Relaxed surfaces of Ca2BiVO6 (Cmc21)

Miller indices refer to the conventional cell with roughly a = 8.9 Å, b = 12.1 Å, c = 5.5 Å. A slab's termination, or an adsorbate's site, needn't be the most stable one. Unless it was free, the lattice is the bulk crystal's, which may come from another functional.

A (010) slab (4 Bi, 8 Ca, 24 O and 4 V atoms), relaxed in r2SCAN:
40
Lattice="5.5439 0 0 0 8.8783 0 0 0 26.9022" pbc="T T F"
O 3.734 1.409 7.82
O 3.734 7.469 7.82
O 1.293 0 8.411
V 3.027 0 8.405
Ca 5.47 1.595 9.324
Ca 5.47 7.283 9.324
Bi 2.783 4.439 9.355
O 3.692 0 10.061
O 1.391 3.088 10.373
O 4.147 3.112 10.441
O 1.391 5.79 10.373
O 4.147 5.766 10.441
O 0.907 0 11.16
Bi 5.524 4.439 11.507
Ca 2.773 1.704 11.697
Ca 2.773 7.175 11.697
V 0.257 0 12.751
O 4.086 0 12.792
O 3.717 3.051 13.43
O 3.717 5.827 13.43
O 0.945 1.388 13.472
O 0.945 7.49 13.472
O 1.314 4.439 14.11
V 3.029 4.439 14.151
Ca 0.001 2.735 15.206
Ca 0.001 6.143 15.206
Bi 2.752 0 15.395
O 3.679 4.439 15.742
O 1.375 1.327 16.461
O 4.163 1.351 16.529
O 4.163 7.527 16.529
O 1.375 7.551 16.461
O 0.92 4.439 16.841
Bi 0.011 0 17.548
Ca 2.698 2.844 17.579
Ca 2.698 6.034 17.579
V 0.255 4.439 18.497
O 4.065 4.439 18.491
O 0.962 3.03 19.082
O 0.962 5.849 19.082

A (010) slab (4 Bi, 8 Ca, 24 O and 4 V atoms), relaxed in r2SCAN:
40
Lattice="5.5439 0 0 0 8.8783 0 0 0 26.8653" pbc="T T F"
Bi 1.313 0 6.249
O 2.26 1.478 7.105
O 2.26 7.4 7.105
O 1.096 4.439 8.219
Ca 2.489 2.653 8.931
Ca 2.489 6.226 8.931
O 3.932 4.439 9.219
V 0.088 4.439 9.568
O 0.632 3.054 10.418
O 0.632 5.824 10.418
O 3.494 1.415 10.554
O 3.494 7.463 10.554
O 1.14 0 11.243
V 2.848 0 11.264
Ca 5.351 1.716 12.151
Ca 5.351 7.163 12.151
Bi 2.531 4.439 12.376
O 3.54 0 12.837
O 3.973 3.095 13.414
O 3.973 5.784 13.414
O 1.201 3.095 13.452
O 1.201 5.784 13.452
O 0.768 0 14.028
Bi 5.303 4.439 14.49
Ca 2.579 1.716 14.715
Ca 2.579 7.163 14.715
V 0.076 0 15.601
O 3.912 0 15.622
O 0.722 1.415 16.311
O 0.722 7.463 16.311
O 3.403 3.054 16.448
O 3.403 5.824 16.448
V 2.86 4.439 17.297
O 1.16 4.439 17.646
Ca 5.261 2.653 17.935
Ca 5.261 6.226 17.935
O 3.868 4.439 18.646
O 5.032 1.478 19.76
O 5.032 7.4 19.76
Bi 4.085 0 20.616

A (110) slab (4 Bi, 8 Ca, 24 O and 4 V atoms), relaxed in r2SCAN:
40
Lattice="5.5439 0 0 0 7.4398 0 0 0 28.5066" pbc="T T F"
O 0.941 5.636 7.659
O 0.701 1.163 7.751
Ca 0.189 3.4 7.909
V 0.278 7.064 8.394
O 4.15 6.935 8.539
Ca 2.716 5.416 9.407
O 4.16 3.457 9.477
O 1.426 3.538 9.715
Bi 2.689 1.768 10.023
O 1.001 6.982 9.983
Bi 5.446 3.51 11.333
O 3.723 5.907 11.442
O 4.12 1.799 11.711
O 1.359 1.889 11.798
Ca 0.013 0.017 12.045
O 1.306 5.667 12.936
V 3.025 5.679 12.986
Ca 2.762 2.048 13.603
O 3.685 4.24 13.633
O 3.705 6.933 13.93
O 0.933 0.507 14.576
O 0.913 3.2 14.874
Ca 5.534 5.392 14.904
V 0.253 1.761 15.521
O 4.078 1.773 15.571
Ca 2.785 7.423 16.462
O 4.131 5.551 16.709
O 1.348 5.641 16.795
O 0.951 1.532 17.065
Bi 2.674 3.93 17.173
O 3.773 0.458 18.523
Bi 5.461 5.672 18.483
O 4.198 3.902 18.791
O 1.388 3.983 19.03
Ca 5.488 2.024 19.1
O 1.379 0.505 19.968
V 3.05 0.376 20.112
Ca 2.961 4.04 20.597
O 3.713 1.804 20.848
O 3.473 6.277 20.756

A (130) slab (6 Bi, 12 Ca, 36 O and 6 V atoms), relaxed in r2SCAN:
60
Lattice="5.5439 0 0 0 14.5945 0 0 0 25.1786" pbc="T T F"
O 3.688 0.242 7.698
O 1.4 8.457 7.768
Ca 2.726 10.345 7.902
Bi 2.766 3.581 8
O 4.184 5.18 8.368
O 1.505 5.192 8.573
O 3.723 12.163 8.559
O 4.196 8.849 8.655
O 1.296 13.713 8.757
V 3.017 13.745 8.76
Ca 2.833 6.914 9.017
V 0.347 8.909 9.021
Ca 5.443 0.972 9.145
O 0.894 10.524 9.293
O 1.318 2.697 9.44
O 4.079 2.757 9.528
Bi 5.506 4.472 9.878
Ca 5.511 12.454 10.241
O 3.697 14.228 10.279
O 0.799 7.976 10.36
Ca 2.68 2.15 11.235
O 3.635 6.621 11.192
O 0.91 0.254 11.325
Bi 2.707 10.073 11.645
O 4.144 11.745 12.003
O 1.372 11.761 12.02
O 3.614 4.046 12.287
O 1.262 5.6 12.437
V 2.974 5.62 12.413
Ca 5.515 7.546 12.595
Ca 2.743 13.542 12.583
O 4.034 0.893 12.741
V 0.202 0.873 12.766
O 0.842 2.447 12.891
O 1.372 9.342 13.175
O 4.143 9.326 13.159
Bi 5.479 11.015 13.534
Ca 5.452 4.343 13.943
O 3.682 6.239 13.854
O 0.863 14.466 13.987
O 3.571 13.111 14.818
O 0.925 6.859 14.899
Ca 2.739 8.633 14.938
Bi 2.734 2.021 15.301
O 1.307 3.736 15.651
O 4.09 3.796 15.739
O 3.666 10.563 15.885
Ca 2.671 5.521 16.034
V 3.119 12.178 16.157
Ca 0.061 14.173 16.161
V 0.245 7.342 16.418
O 4.068 7.375 16.422
O 1.424 12.238 16.523
O 4.277 1.301 16.605
O 0.951 8.925 16.619
O 1.412 1.313 16.81
Bi 5.538 2.912 17.179
Ca 5.498 10.743 17.277
O 4.172 12.63 17.41
O 0.916 6.252 17.481

A (221) slab (8 Bi, 16 Ca, 48 O and 8 V atoms), relaxed in r2SCAN with the first 33 atoms held:
80
Lattice="7.4398 0 0 2.1424 13.1796 0 0 0 27.3483" pbc="T T F"
Bi 3.928 6.178 11.428
V 1.76 3.262 11.471
Ca 4.203 12.832 11.47
O 6.927 0.628 11.787
Bi 5.655 9.204 11.847
Ca 5.379 2.679 11.888
O 4.242 0.419 11.976
Ca 7.418 5.831 12.111
O 4.022 10.675 12.23
V 7.822 12.695 12.174
O 3.198 3.458 12.375
O 7.953 3.372 12.644
O 5.561 7.138 12.608
O 1.747 6.476 13.547
O 1.546 9.322 13.504
O 8.036 12.398 13.844
O 3.945 12.977 13.777
O 5.637 9.501 14.058
Ca 7.461 1.165 14.245
O 5.693 2.739 14.234
Bi 3.928 10.842 14.425
Ca 2.061 4.317 14.467
V 1.76 7.926 14.468
Bi 3.512 0.688 14.844
O 6.927 5.292 14.784
Ca 5.379 7.343 14.885
O 4.242 5.083 14.973
Ca 7.418 10.495 15.108
O 1.879 2.16 15.227
V 5.68 4.179 15.171
O 3.198 8.122 15.372
O 7.953 8.036 15.641
O 5.561 11.802 15.605
O 4.073 10.479 7.558
O 1.653 0.188 7.746
O 3.814 3.487 7.982
O 5.559 0.062 8.121
O 8.122 6.633 8.161
Ca 2.201 5.01 8.406
V 3.989 11.859 8.508
Ca 4.1 8.457 8.575
Bi 4.006 1.308 8.708
Bi 5.531 4.49 8.776
O 6.412 8.867 8.852
O 1.68 9.193 8.913
Ca 7.506 11.139 8.9
O 4.039 6.11 9.051
V 7.889 8.014 9.129
Ca 7.343 0.889 9.224
O 5.408 12.018 9.502
O 5.67 2.429 9.636
O 2.696 11.854 9.674
O 1.736 1.84 10.506
O 1.54 4.671 10.509
O 8 7.667 10.802
O 3.914 8.291 10.807
O 5.606 4.847 10.921
O 7.824 11.266 11.209
Ca 2.139 9.7 11.3
O 6.835 0.867 16.434
O 9.193 11.174 16.487
O 1.799 4.531 16.673
O 5.944 3.872 16.824
O 3.432 0.965 17.03
Ca 7.547 6.039 17.127
O 5.615 7.254 17.118
Bi 1.81 2.348 17.44
V 9.181 12.631 17.429
O 6.914 9.826 17.518
Ca 2.06 9.044 17.567
Bi 3.414 5.451 17.742
Ca 5.227 1.917 17.918
Ca 5.442 11.833 17.869
O 4.222 9.719 17.987
V 5.676 8.746 18.098
O 1.924 6.856 18.173
O 3.229 12.795 18.217
O 7.806 12.799 18.442
O 3.437 3.334 18.466
O 6.006 8.309 19.618
